Relaxed structures: amorphous SiO2/HfO2 with an oxide layer of 50% Li and 50% Y

Each slab has the added oxide between SiO2 below and HfO2 above. Learned potentials melted, quenched and relaxed it. DFT then relaxed only its middle, for up to 12 steps.

A slab (Hf24Li4O104Si24Y4), relaxed in r2SCAN:
160
Lattice="10.5 0 0 0 10.5 0 0 0 28" pbc="T T F"
O 4.412 6.795 5.099
O 7.144 5.593 5.2
O 6.762 8.245 5.238
O 9.366 8.758 5.247
O 7.743 0.365 5.433
O 1.712 7.989 5.429
O 1.966 5.513 5.635
Si 6.051 6.814 5.614
O 9.973 4.476 5.681
Si 2.872 6.86 5.819
Si 7.913 9.271 5.827
O 7.751 3.126 5.978
Si 8.308 4.665 6.004
O 5.55 1.588 6.109
Si 0.274 8.526 6.067
Si 7.18 1.645 6.308
Si 0.908 4.649 6.541
O 0.64 10.018 6.558
O 3.124 0.401 6.659
O 1.903 3.441 7.064
Si 4.538 0.977 7.226
O 5.881 6.712 7.226
O 10.245 7.582 7.267
O 8.402 5.485 7.401
O 3.268 7.054 7.397
Si 1.796 0.036 7.529
O 7.734 9.245 7.476
O 4.245 4.676 7.601
O 7.498 1.3 7.886
O 0.429 5.288 7.973
Si 4.544 6.226 7.984
Si 3.195 3.532 8.076
Si 9.655 6.299 8.052
O 5.365 10.351 8.077
O 4.045 2.17 8.184
O 1.057 1.199 8.424
Si 6.973 10.341 8.435
O 2.264 9.379 8.575
O 2.619 3.862 9.534
O 9.183 6.803 9.502
O 4.57 6.234 9.595
O 7.309 10.103 9.976
Si 2.714 9.128 10.072
Y 1.645 2.119 10.29
O 4.229 8.642 10.345
O 6.691 7.449 10.431
Si 5.112 7.298 10.702
Si 8.211 6.882 10.792
O 2.44 0.033 10.95
Li 3.68 4.538 11.014
O 1.631 8.336 11.076
O 5.827 1.254 11.305
Si 7.142 0.326 11.409
O 8.085 5.479 11.528
O 8.487 1.2 11.682
O 3.329 2.432 11.674
O 5.435 3.921 11.724
O 8.79 8.026 11.818
Si 4.897 2.436 11.983
O 0.319 2.571 12.148
Si 1.54 9.675 12.084
O 4.76 6.754 12.179
O 0.209 0.027 12.365
Si 9.781 1.384 12.639
O 6.974 9.742 12.655
Y 6.687 5.134 13.022
O 2.409 5.102 13.128
Si 7.976 8.454 13.171
O 2.403 9.232 13.357
O 5.153 2.076 13.57
Y 3.109 7.071 13.615
Hf 1.398 3.573 13.688
O 7.235 7.203 13.849
Li 6.173 0.453 14.145
O 9.294 1.823 14.096
O 9.012 9.193 14.166
O 2.649 2.282 14.507
O 7.639 3.867 14.574
Si 4.218 2.294 14.889
O 0.345 4.231 15.118
O 0.583 0.073 15.248
Si 8.179 2.441 15.186
O 0.688 7.947 15.295
O 4.259 7.861 15.269
Si 10.171 9.253 15.286
O 7.123 1.249 15.482
Y 2.647 9.917 15.469
O 4.432 0.814 15.594
Li 8.294 5.569 15.557
O 4.653 3.612 15.694
O 8.964 2.795 16.604
O 9.536 9.093 16.793
O 6.832 5.9 16.857
Hf 5.565 7.688 16.861
O 6.888 9.337 16.89
O 9.504 5.979 16.98
Hf 0.148 4.151 17.139
Li 0.163 0.807 17.195
O 1.305 2.457 17.165
O 1.579 5.811 17.179
Hf 5.731 0.54 17.25
O 1.78 9.248 17.296
Hf 5.475 4.359 17.429
Hf 0.42 7.541 17.389
O 6.344 2.487 17.563
O 4.403 6.249 17.702
O 4.485 9.177 17.652
O 3.88 0.951 18.244
O 9.108 0.716 18.435
O 3.839 3.918 18.505
Hf 8.212 9.383 18.495
Hf 8.093 2.412 18.612
Hf 8.142 5.98 18.597
Hf 2.496 2.357 18.693
O 9.184 4.117 18.7
Hf 2.783 5.716 18.761
O 9.374 7.684 18.82
Hf 2.914 9.611 18.845
O 6.777 7.633 18.944
O 6.687 0.453 19.06
O 1.383 4.174 19.103
O 6.688 4.4 19.088
O 1.855 7.602 19.101
O 1.536 0.596 19.168
O 4.917 2.397 20.715
O 10.171 2.396 20.691
O 4.916 5.896 20.714
O 10.17 5.894 20.691
O 4.916 9.396 20.715
O 10.169 9.395 20.691
O 2.199 2.389 20.9
O 7.444 2.398 20.899
O 2.198 5.891 20.898
O 7.443 5.896 20.899
O 2.199 9.391 20.901
O 7.441 9.397 20.901
Hf 1.085 0.64 21.179
Hf 6.329 0.647 21.196
Hf 1.084 4.14 21.176
Hf 6.329 4.146 21.197
Hf 1.084 7.641 21.176
Hf 6.329 7.645 21.197
Hf 3.664 2.39 22.298
Hf 8.921 2.395 22.279
Hf 3.663 5.89 22.296
Hf 8.921 5.894 22.279
Hf 3.664 9.39 22.298
Hf 8.92 9.395 22.279
O 10.212 0.645 22.647
O 10.215 4.142 22.647
O 10.213 7.645 22.646
O 2.516 0.64 22.719
O 4.959 0.644 22.671
O 7.773 0.648 22.714
O 2.516 4.14 22.714
O 4.96 4.144 22.672
O 7.775 4.147 22.715
O 2.516 7.64 22.715
O 4.96 7.642 22.671
O 7.774 7.645 22.713

A slab (Hf24Li4O104Si24Y4), relaxed in r2SCAN:
160
Lattice="10.5 0 0 0 10.5 0 0 0 28" pbc="T T F"
O 4.008 6.889 5.164
O 0.987 2.714 5.302
O 1.86 5.415 5.29
O 1.375 8.033 5.348
O 0.278 0.039 5.495
O 5.607 4.732 5.534
O 6.736 7.254 5.549
O 9.162 8.438 5.702
Si 2.464 6.873 5.761
O 5.872 1.86 5.885
Si 0.933 4.253 5.924
Si 5.41 6.345 5.858
O 9.908 4.815 6.029
Si 0.179 8.973 6.001
O 6.916 9.828 6.148
Si 1.073 1.298 6.154
Si 7.649 8.38 6.34
O 2.594 0.757 6.375
Si 6.163 3.413 6.351
O 7.766 3.491 6.37
Si 6.219 0.589 6.882
Si 8.824 4.387 7.17
O 2.664 7.051 7.381
O 1.383 4.031 7.453
O 5.21 6.527 7.457
O 4.829 0.07 7.578
O 0.377 8.959 7.599
O 0.527 1.597 7.684
Si 3.307 0.58 7.83
O 8.032 5.595 7.85
O 5.564 3.476 7.852
O 7.292 1.156 7.994
O 7.77 8.082 7.95
Si 3.836 6.4 8.308
Si 0.557 3.048 8.432
O 9.531 3.603 8.41
O 3.46 4.846 8.43
O 3.392 2.081 8.452
Si 4.21 3.451 8.716
O 2.446 10.055 8.792
Si 7.921 6.795 8.915
Si 0.595 9.791 8.952
O 9.679 0.123 9.183
Si 8.117 0.75 9.379
O 4.129 7.242 9.684
O 6.656 6.359 9.845
O 1.219 2.849 9.88
O 9.239 6.908 9.854
O 7.148 10.07 9.988
O 0.61 8.791 10.222
O 4.659 3.419 10.253
O 8.253 1.975 10.39
Li 2.967 9.059 10.397
Si 5.399 6.888 10.742
Si 9.917 7.913 11.002
Si 1.295 3.041 11.503
Y 8.441 3.885 11.541
O 5.955 8.218 11.473
Si 7.142 9.369 11.458
O 4.679 5.691 11.579
O 8.67 8.785 11.566
Si 4.379 4.077 11.698
O 3.286 10.159 11.699
O 0.137 4.119 11.808
O 2.712 3.868 11.964
O 0.198 7.181 12.156
O 1.029 1.69 12.321
Li 8.899 0.787 12.495
O 7.023 0 12.595
O 5.377 3.379 12.718
O 7.668 5.49 12.659
Y 1.185 5.613 13.138
O 8.265 2.543 13.154
Si 3.506 10.27 13.242
Hf 6.302 1.72 13.47
O 4.521 0.952 13.731
O 10.034 0.006 13.811
Si 0.802 1.004 13.854
O 3.946 8.868 13.954
Si 7.202 6.158 14.068
O 5.591 6.406 14.135
O 2.137 0.126 14.156
O 8.014 7.53 14.363
O 0.026 5.017 14.692
O 0.672 2.198 14.931
O 2.49 6.108 14.855
Hf 4.097 7.316 15.105
Y 9.386 8.793 15.234
O 6.833 1.959 15.314
Y 8.929 3.163 15.252
O 7.461 5.082 15.332
Li 3.679 2.681 15.675
Li 2.796 9.98 15.948
Hf 1.132 5.494 16.383
O 9.552 1.217 16.634
O 2.277 3.67 16.595
O 10.471 7.225 16.585
O 4.351 1.011 16.713
O 3.117 8.234 16.658
O 4.934 3.853 16.829
O 5.33 7.016 16.757
O 10.24 3.996 16.949
Hf 6.372 5.317 17.096
Hf 6.062 1.956 17.232
Hf 0.92 2.134 17.174
O 8.509 9.006 17.178
O 1.802 0.342 17.321
O 7.492 3.501 17.524
O 2.57 5.853 17.978
O 7.112 0.672 18.204
O 7.93 5.998 18.172
Hf 8.99 0.305 18.308
Hf 3.959 7.439 18.279
Hf 9.389 7.527 18.302
Hf 3.512 4.028 18.365
Hf 3.45 0.633 18.476
Hf 9.07 4.195 18.552
O 2.308 2.398 18.748
O 10.03 2.247 18.893
O 4.876 2.269 18.94
O 5.026 5.62 18.882
O 10.345 5.758 18.938
O 4.465 9.311 18.89
O 10.218 9.247 18.996
O 3.716 0.507 20.582
O 8.967 0.51 20.571
O 3.716 4.006 20.582
O 8.97 4.012 20.568
O 3.712 7.514 20.583
O 8.966 7.521 20.568
O 0.998 0.511 20.774
O 6.244 0.508 20.776
O 0.998 4.008 20.77
O 6.244 4.011 20.768
O 0.995 7.512 20.775
O 6.242 7.511 20.769
Hf 5.131 2.259 21.062
Hf 10.383 2.259 21.053
Hf 5.13 5.76 21.063
Hf 10.385 5.76 21.052
Hf 5.128 9.26 21.066
Hf 10.382 9.263 21.056
Hf 2.468 0.507 22.168
Hf 7.722 0.509 22.159
Hf 2.467 4.005 22.166
Hf 7.72 4.011 22.153
Hf 2.466 7.509 22.169
Hf 7.719 7.511 22.154
O 3.764 2.255 22.538
O 9.015 2.261 22.524
O 3.765 5.758 22.539
O 9.017 5.763 22.521
O 3.764 9.259 22.544
O 9.015 9.263 22.531
O 1.32 2.26 22.59
O 6.575 2.263 22.584
O 1.322 5.757 22.584
O 6.576 5.762 22.582
O 1.32 9.261 22.589
O 6.574 9.258 22.587

A slab (Hf24Li4O104Si24Y4), relaxed in r2SCAN:
160
Lattice="10.5 0 0 0 10.5 0 0 0 28" pbc="T T F"
O 7.545 0.778 5.026
O 10.329 0.141 5.143
O 1.851 8.677 5.254
O 4.796 1.503 5.37
O 2.276 0.732 5.52
O 6.737 3.185 5.538
O 2.401 5.958 5.472
O 8.548 8.969 5.75
Si 8.825 0.057 5.755
Si 6.364 1.635 5.783
O 4.416 7.71 5.755
Si 1.202 10.078 5.848
Si 2.773 7.508 5.908
O 2.776 3.269 6.03
O 6.147 5.694 5.95
Si 3.366 1.736 6.137
Si 2.027 4.667 6.44
O 0.393 4.509 6.486
Si 6.69 4.343 6.651
O 9.346 6.672 6.691
Si 5.548 6.995 6.712
Si 8.456 7.984 7.016
O 8.212 4.478 7.194
O 6.854 7.806 7.224
O 8.913 0.657 7.287
Si 9.656 5.201 7.302
O 6.475 1.238 7.366
O 0.888 9.844 7.438
O 2.497 7.604 7.507
O 3.584 1.217 7.653
O 5.593 3.934 7.793
O 2.55 5.073 7.928
O 4.798 6.534 8.072
Si 7.773 1.135 8.349
O 9.142 8.653 8.32
Si 3.217 6.475 8.418
Si 0.05 9.358 8.74
O 10.115 5.268 8.849
O 7.674 2.648 8.908
Si 3.72 1.076 9.235
Si 6.102 3.148 9.177
O 0.707 8.091 9.521
O 5.073 1.958 9.58
O 3.559 9.987 9.636
O 10.295 0.037 9.744
O 7.522 0.271 9.74
O 2.514 1.859 9.943
O 3.201 7.1 9.898
Si 10.463 4.966 10.394
Li 7.955 8.694 10.407
O 6.433 4.037 10.515
Si 3.436 8.609 10.548
O 0.801 3.603 10.63
Li 10.313 1.444 10.79
O 8.99 4.842 11.07
O 0.774 6.146 11.147
Si 0.818 7.782 11.096
Si 2.077 2.735 11.222
Si 7.552 0.842 11.325
O 4.822 8.626 11.298
O 8.355 2.296 11.427
Si 7.753 3.846 11.486
O 2.151 8.592 11.583
O 7.188 7.6 11.737
O 3.28 3.446 11.945
O 6.137 1.017 11.99
O 10.046 8.184 12.035
O 8.529 10.301 12.086
O 1.281 1.643 12.171
Li 8.286 6.312 12.414
Si 5.743 7.826 12.396
O 5.016 6.494 12.923
O 7.467 4.353 12.968
Si 9.46 9.351 13.026
Y 4.212 4.612 13.503
O 5.815 9.036 13.554
O 0.225 10.198 13.58
Y 4.929 0.917 13.706
Si 1.063 1.081 13.695
O 8.603 8.724 14.231
O 2.518 0.888 14.437
O 5.465 2.967 14.374
O 0.102 2.151 14.471
O 2.293 4.528 14.497
Y 7.562 3.448 14.944
Hf 6.877 8.909 15.245
O 6.236 0.392 15.318
O 9.547 4.865 15.32
Hf 0.775 3.862 15.383
O 5.606 7.448 15.729
O 0.5 7.57 16.68
Y 2.548 0.702 16.751
O 7.893 2.078 16.788
O 7.341 4.647 16.775
O 7.916 7.333 16.853
O 4.411 9.955 16.95
O 1.025 2.407 17.007
Hf 9.677 6.246 17.028
O 7.827 9.97 17.026
O 0.6 10.205 16.992
O 0.919 5.004 17.106
O 4.37 5.1 17.053
Hf 6.051 6.199 17.155
Hf 5.947 0.871 17.337
O 4.171 2.088 17.276
Hf 9.486 0.817 17.422
Li 2.608 5.949 17.352
O 2.645 7.611 18.335
Hf 0.838 8.655 18.355
Hf 7.781 3.502 18.468
Hf 4.448 3.7 18.473
Hf 0.687 3.666 18.57
O 5.938 7.633 18.585
Hf 7.853 8.609 18.565
Hf 4.196 8.811 18.577
O 6.157 2.379 18.719
O 9.542 2.324 18.75
O 9.475 4.882 18.812
O 9.602 7.555 18.778
O 2.543 10.145 18.94
O 2.575 4.374 19.017
O 6.134 4.894 19.015
O 9.457 10.105 19.001
O 6.076 10.154 18.988
O 4.303 3.677 20.648
O 7.806 3.679 20.646
O 0.795 8.929 20.643
O 4.304 8.927 20.643
O 7.815 8.929 20.643
O 0.802 3.678 20.651
O 0.803 0.956 20.838
O 4.304 0.953 20.839
O 7.806 0.956 20.835
O 0.801 6.204 20.839
O 4.302 6.202 20.84
O 7.803 6.205 20.835
Hf 2.55 5.088 21.133
Hf 6.053 5.089 21.13
Hf 9.551 5.087 21.131
Hf 2.551 10.342 21.127
Hf 6.056 10.34 21.125
Hf 9.554 10.337 21.128
Hf 0.802 2.422 22.233
Hf 4.304 2.424 22.23
Hf 7.806 2.423 22.228
Hf 0.8 7.676 22.227
Hf 4.303 7.675 22.227
Hf 7.805 7.675 22.226
O 2.553 3.718 22.606
O 6.055 3.717 22.601
O 9.549 3.715 22.605
O 2.549 8.968 22.595
O 6.056 8.967 22.595
O 9.554 8.966 22.606
O 2.553 1.276 22.654
O 6.055 1.275 22.653
O 9.553 1.272 22.656
O 2.551 6.528 22.655
O 6.053 6.527 22.653
O 9.55 6.523 22.655

A slab (Hf24Li4O104Si24Y4), relaxed in r2SCAN:
160
Lattice="10.5 0 0 0 10.5 0 0 0 28" pbc="T T F"
O 3.939 5.173 5.192
O 6.318 6.711 5.169
O 8.316 8.392 5.347
O 1.421 1.264 5.423
O 9.181 1.003 5.489
O 1.202 4.577 5.487
O 3.978 0.631 5.623
O 0.269 9.429 5.623
O 8.992 4.563 5.685
O 10.44 6.802 5.695
O 5.67 9.144 5.655
O 6.534 1.057 5.848
Si 5.37 5.598 5.86
Si 6.825 8.054 5.93
Si 0.126 0.5 6.006
O 6.305 4.277 6.017
Si 2.709 4.539 6.079
Si 9.786 8.22 6.054
Si 10.389 5.257 6.168
Si 5.329 0.082 6.298
Si 2.78 1.459 6.292
O 3.137 3.019 6.377
Si 7.97 1.132 6.57
Si 7.769 4.099 6.675
O 8.038 2.604 7.205
O 4.993 6.322 7.261
O 2.613 5.385 7.464
O 0.086 0.824 7.618
O 7.034 8.044 7.559
O 9.595 8.329 7.669
O 8.042 10.459 7.682
O 2.591 0.856 7.793
O 10.423 5.112 7.802
O 5.168 0.045 7.921
O 7.86 4.992 8.025
Si 8.206 8.943 8.248
Si 3.793 6.082 8.304
Si 1.27 0.757 8.72
Si 9.235 4.966 8.894
O 3.287 7.519 8.983
Si 4.942 0.634 9.426
O 4.264 4.954 9.388
O 1.537 9.756 9.377
O 4.33 2.173 9.485
O 0.935 1.885 9.745
O 9.206 3.576 9.727
O 8.107 8.895 9.817
Si 2.846 8.848 9.905
O 9.451 6.115 10.047
O 4.016 9.962 10.093
O 6.326 0.736 10.245
Si 4.069 3.595 10.266
O 2.517 3.615 10.775
Li 0.581 7.547 10.778
Si 1.475 2.461 11.141
Si 9.097 3.283 11.312
O 2.288 8.297 11.327
Si 8.493 8.856 11.385
O 10.083 9.124 11.506
O 8.205 2.001 11.622
O 4.988 3.697 11.575
Si 6.973 0.916 11.733
Si 9.237 6.12 11.733
O 0.123 3.019 11.856
O 8.188 7.354 11.929
O 1.988 1.262 12.073
O 8.639 4.64 12.091
O 7.627 9.973 12.138
O 0.197 6.362 12.359
Hf 1.052 9.997 12.565
O 5.934 1.364 12.827
Si 4.797 4.209 13.114
O 3.322 4.944 13.283
Y 2.305 6.93 13.425
Li 0.613 2.13 13.499
O 6.005 5.116 13.54
O 0.069 0.456 13.898
O 1.796 8.973 14.028
O 4.46 3.058 14.255
O 4.265 7.439 14.496
O 0.741 3.51 14.58
O 8.618 6.493 14.574
O 4.464 10.112 14.626
Hf 5.464 1.267 14.794
Li 8.843 1.761 14.927
Hf 9.956 5.143 14.949
Y 6.548 6.494 15.013
Hf 2.67 4.045 15.091
O 1.457 5.821 15.078
O 7.26 0.714 15.227
O 8.525 3.614 15.389
Si 4.403 8.726 15.452
Y 1.204 10.249 15.817
O 2.428 1.971 15.876
Li 0.625 2.59 16.097
O 5.815 8.416 16.321
O 10.023 1.177 16.441
O 3.683 4.638 16.684
O 10.18 8.9 16.669
O 3.398 9.007 16.723
Y 8.224 10.158 16.836
O 4.954 1.668 16.87
O 9.763 5.161 16.941
O 6.566 5.378 16.912
Hf 8.021 3.897 17.292
O 7.931 1.774 17.73
Hf 2.96 1.857 17.804
O 1.257 3.201 18.009
O 1.476 0.498 18.076
Hf 4.974 4.983 18.186
Hf 4.91 8.858 18.243
O 6.567 10.042 18.319
Hf 10.214 1.587 18.4
O 1.444 6.798 18.359
Hf 0.46 5.105 18.511
Hf 0.154 8.296 18.486
Hf 6.034 1.546 18.556
O 6.44 3.56 18.594
O 4.488 6.912 18.785
O 4.082 0.145 18.887
O 3.94 3.267 18.949
O 9.372 3.534 18.905
O 9.395 6.886 18.929
O 9.431 10.27 18.907
O 0.049 1.646 20.546
O 5.3 1.647 20.548
O 0.05 5.155 20.543
O 5.3 5.152 20.547
O 0.051 8.653 20.545
O 5.3 8.652 20.547
O 2.772 1.656 20.741
O 8.022 1.657 20.741
O 2.773 5.155 20.742
O 8.021 5.156 20.74
O 2.772 8.655 20.74
O 8.024 8.654 20.741
Hf 3.887 3.406 21.034
Hf 9.135 3.407 21.03
Hf 3.887 6.907 21.031
Hf 9.138 6.905 21.028
Hf 3.888 10.405 21.03
Hf 9.138 10.406 21.028
Hf 1.302 1.652 22.13
Hf 6.552 1.653 22.132
Hf 1.301 5.154 22.13
Hf 6.552 5.154 22.132
Hf 1.302 8.654 22.13
Hf 6.554 8.654 22.131
O 0.009 3.407 22.499
O 5.259 3.404 22.505
O 0.008 6.907 22.502
O 5.259 6.908 22.503
O 0.008 10.405 22.502
O 5.26 10.406 22.503
O 2.449 3.404 22.558
O 7.7 3.406 22.557
O 2.449 6.904 22.555
O 7.701 6.903 22.556
O 2.449 10.405 22.554
O 7.7 10.404 22.554

A slab (Hf24Li4O104Si24Y4), relaxed in r2SCAN:
160
Lattice="10.5 0 0 0 10.5 0 0 0 29" pbc="T T F"
O 1.486 5.811 5.492
O 2.027 2.975 5.748
O 1.448 0.438 5.786
O 0.643 8.482 5.849
O 9.312 0.175 6.167
O 3.98 1.221 6.163
O 10.128 4.132 6.245
Si 1.259 4.335 6.205
O 6.756 0.891 6.329
Si 1.515 7.2 6.401
O 5.111 9.277 6.41
Si 0.287 9.986 6.408
Si 2.407 1.551 6.482
O 3.102 7.544 6.615
Si 5.26 0.381 6.734
Si 8.188 0.898 7.141
Si 4.492 8.036 7.293
O 7.865 5.227 7.422
O 8.543 2.497 7.468
Si 9.067 4.085 7.5
O 5.612 6.841 7.489
O 1.867 4.511 7.709
O 0.76 6.857 7.807
O 0.387 9.993 8.031
O 2.063 1.444 8.112
O 5.217 0.581 8.335
Si 6.961 6.324 8.287
O 8.077 10.421 8.486
Si 0.943 5.465 8.629
O 7.754 7.709 8.72
O 4.125 8.691 8.75
O 10.018 4.666 8.751
Si 0.948 0.635 9.032
O 10.332 1.797 9.421
Si 4.861 9.972 9.443
Si 7.748 9.167 9.454
O 6.648 5.405 9.647
O 1.614 5.914 10.005
Li 0.604 8.696 10.053
O 6.277 9.421 10.059
O 8.227 3.323 10.318
O 1.388 10.365 10.306
O 8.932 9.208 10.594
O 4.046 0.064 10.674
Si 9.547 2.425 10.709
Si 6.871 4.177 10.74
O 5.504 3.266 10.89
Li 2.32 1.074 11.232
Si 2.252 6.406 11.442
O 3.806 6.585 11.543
O 8.952 1.202 11.574
O 0.174 3.191 11.617
O 2.804 2.909 11.666
O 1.476 7.866 11.717
Si 9.082 10.158 11.952
Si 4.452 2.969 12.141
O 7.152 4.758 12.225
Si 4.182 10.405 12.316
Si 1.509 3.628 12.447
O 1.63 5.257 12.44
O 7.494 7.272 12.574
O 0.015 9.816 12.595
O 4.681 1.423 12.686
O 2.582 10.283 12.697
Si 1.447 9.112 12.822
Li 9.212 6.424 12.923
O 4.989 9.206 12.912
O 7.927 9.824 13.02
Y 5.339 6.832 13.118
O 4.514 4.138 13.206
Si 7.855 8.314 13.724
Si 7.558 4.383 13.796
O 1.502 3.257 14.032
O 9.12 4.887 13.992
O 7.37 2.848 14.129
Li 6.098 10.15 14.171
O 9.334 7.901 14.269
O 1.55 8.472 14.29
O 6.597 5.36 14.726
O 4.021 6.607 14.792
O 6.692 8.34 14.834
Y 3.368 4.458 15.064
O 0.787 0.183 15.328
O 1.58 5.85 15.406
O 3.701 2.227 15.504
Hf 0.006 4.594 15.478
Hf 10.175 9.09 15.685
O 8.595 10.332 15.733
O 10.062 2.668 15.82
Hf 2.539 7.552 15.792
O 5.718 0.414 15.877
Hf 1.494 1.835 15.971
Y 7.943 1.955 15.99
Si 4.455 1.198 16.505
Hf 6.264 5.329 16.745
O 1.894 3.761 16.79
Y 7.065 9.128 16.882
O 3.036 0.47 17.008
O 9.555 5.245 16.992
O 4.388 4.767 17.063
O 0.964 8.1 17.055
O 7.221 3.764 17.186
O 3.824 8.144 17.17
O 9.033 8.343 17.288
O 6.277 7.032 17.826
O 0.773 1.559 17.927
O 5.038 1.698 17.976
O 7.831 0.952 18.112
Hf 2.881 4.427 18.507
Hf 10.222 8.097 18.834
O 6.031 9.532 18.831
Hf 2.406 0.628 18.911
Hf 9.806 4.646 18.867
O 1.139 5.262 18.874
Hf 4.686 7.851 18.864
Hf 9.724 0.864 18.994
O 0.821 9.886 19.136
Hf 6.213 0.852 19.263
O 3 2.616 19.431
O 3.69 6.157 19.414
O 9.138 2.753 19.489
O 9.088 6.36 19.464
O 3.577 9.646 19.523
O 8.89 9.576 19.541
O 4.941 0.926 21.105
O 10.188 0.935 21.093
O 4.945 4.428 21.103
O 10.19 4.433 21.097
O 4.946 7.92 21.108
O 10.193 7.929 21.098
O 2.414 0.921 21.289
O 7.661 0.936 21.297
O 2.415 4.42 21.291
O 7.663 4.438 21.302
O 2.419 7.919 21.296
O 7.663 7.932 21.3
Hf 3.531 2.672 21.582
Hf 8.777 2.685 21.582
Hf 3.533 6.169 21.586
Hf 8.778 6.184 21.586
Hf 3.531 9.672 21.587
Hf 8.776 9.685 21.58
Hf 0.941 0.923 22.677
Hf 6.193 0.931 22.691
Hf 0.942 4.421 22.68
Hf 6.192 4.431 22.693
Hf 0.943 7.921 22.681
Hf 6.194 7.928 22.695
O 2.09 2.669 23.104
O 4.898 2.68 23.06
O 7.341 2.682 23.113
O 10.149 2.681 23.053
O 2.088 6.168 23.105
O 4.895 6.172 23.068
O 7.34 6.184 23.119
O 10.147 6.179 23.059
O 2.086 9.671 23.105
O 4.895 9.678 23.066
O 7.338 9.682 23.11
O 10.146 9.684 23.051

A slab (Hf24Li4O104Si24Y4), relaxed in r2SCAN:
160
Lattice="10.5 0 0 0 10.5 0 0 0 29" pbc="T T F"
O 1.109 0.936 5.535
O 3.78 10.468 5.456
O 9.047 0.356 5.746
O 6.567 9.819 5.715
O 8.426 7.992 5.873
Si 2.573 0.771 6.216
Si 8.095 9.594 6.247
Si 10.237 1.318 6.37
O 10.096 2.97 6.38
O 6.473 6.124 6.372
Si 5.128 10.182 6.38
O 3.135 2.263 6.554
O 8.878 5.301 6.619
Si 7.968 6.648 6.729
O 5.051 3.951 6.9
O 5.435 1.147 7.062
Si 9.962 4.317 7.343
O 4.681 8.892 7.266
Si 4.541 2.48 7.351
Si 5.628 5.337 7.523
O 0.673 5.413 7.622
O 2.347 10.496 7.652
O 10.433 0.871 7.925
O 8.275 9.634 7.86
O 2.32 7.533 8.04
O 4.578 6.407 8.13
O 7.896 7.128 8.298
Si 3.906 7.888 8.279
Si 0.96 6.769 8.516
O 10.276 7.886 8.504
O 6.603 4.826 8.721
Si 1.273 0.52 8.756
O 9.624 3.639 8.789
Si 8.754 8.41 8.812
O 4.354 2.448 8.957
O 1.949 1.768 9.587
O 4.044 8.4 9.771
O 1.133 6.211 10.017
O 0.887 10.002 9.96
Si 3.246 2.617 10.134
Si 6.708 5.052 10.319
O 8.384 8.904 10.285
Si 9.349 3.681 10.374
O 2.708 4.126 10.446
Li 9.605 0.234 10.653
O 8.251 4.793 10.738
O 8.762 2.225 10.847
O 6.32 6.533 10.806
O 5.731 4.011 11.04
Si 1.465 5.012 11.043
O 5.809 9.773 11.043
O 0.209 3.976 11.155
Si 4.378 8.964 11.233
O 4.04 2.15 11.488
Si 7.323 9.345 11.47
Si 1.442 9.712 11.541
O 3.069 9.842 11.616
O 8.158 0.097 12.021
O 0.802 8.35 11.99
Si 5.268 2.993 12.208
O 0.712 0.512 12.253
Si 8.128 1.691 12.287
O 4.669 7.783 12.315
Si 6.135 7.024 12.365
O 1.699 5.609 12.516
O 6.622 2.131 12.558
O 7.24 8.204 12.573
O 9.254 1.909 13.404
O 6.446 5.886 13.397
O 4.758 3.687 13.546
Si 0.271 1.315 13.61
Hf 0.875 7.254 13.798
O 1.24 2.514 14.042
Y 2.747 4.474 14.237
O 1.966 8.806 14.401
O 9.69 7.366 14.628
O 0.27 0.289 14.91
Hf 5.911 4.971 15.094
O 4.162 5.837 15.21
O 1.575 6.057 15.265
Si 1.559 9.833 15.555
O 6.813 3.291 15.688
O 2.544 0.586 15.845
O 2.837 3.349 16.042
Li 0.186 5.188 16.13
Hf 1.13 2.212 16.213
O 10.039 3.41 16.169
Li 6.295 1.651 16.283
O 7.345 5.685 16.256
O 7.721 9.606 16.284
Y 8.492 7.54 16.445
O 1.527 9.036 16.968
Hf 8.228 3.904 17.075
Y 3.049 6.81 17.069
O 10.372 1.093 17.455
O 4.873 1.804 17.642
O 4.794 5.202 17.617
O 9.618 5.552 17.608
O 4.36 8.649 17.65
Hf 8.577 0.032 17.738
O 7.64 1.877 17.758
Y 3.307 0.081 17.916
Hf 3.601 3.564 17.936
O 9.511 8.71 17.982
O 2.065 4.825 18.144
O 2.111 2.132 18.164
O 1.698 7.132 18.836
O 6.962 7.236 18.76
O 7.265 4.057 18.873
O 7.048 10.235 19.076
Hf 6.11 1.704 19.211
Hf 0.396 5.424 19.152
Hf 0.633 8.725 19.18
Hf 5.589 8.694 19.211
Hf 0.556 1.561 19.338
Hf 5.96 5.493 19.251
O 1.791 10.371 19.437
Li 8.396 8.157 19.544
O 10.243 3.471 19.643
O 4.68 0.104 19.728
O 4.713 3.466 19.718
O 9.716 0.064 19.77
O 4.604 6.996 19.825
O 9.863 7.07 19.869
O 0.601 1.76 21.395
O 5.854 1.76 21.4
O 0.604 5.256 21.393
O 5.853 5.262 21.401
O 0.603 8.757 21.395
O 5.856 8.757 21.399
O 3.328 1.763 21.597
O 8.574 1.761 21.588
O 3.326 5.264 21.595
O 8.576 5.264 21.588
O 3.326 8.765 21.596
O 8.578 8.761 21.589
Hf 4.442 0.013 21.888
Hf 9.691 0.013 21.876
Hf 4.442 3.514 21.885
Hf 9.691 3.512 21.874
Hf 4.44 7.015 21.887
Hf 9.692 7.012 21.875
Hf 1.855 1.762 22.981
Hf 7.108 1.76 22.982
Hf 1.854 5.26 22.981
Hf 7.109 5.262 22.982
Hf 1.853 8.761 22.982
Hf 7.11 8.759 22.982
O 0.562 0.011 23.35
O 0.561 3.512 23.349
O 0.56 7.012 23.35
O 3.002 0.013 23.412
O 5.816 0.011 23.357
O 8.257 0.011 23.404
O 3.002 3.512 23.409
O 5.814 3.514 23.358
O 8.255 3.512 23.401
O 3 7.012 23.41
O 5.814 7.017 23.357
O 8.257 7.01 23.405
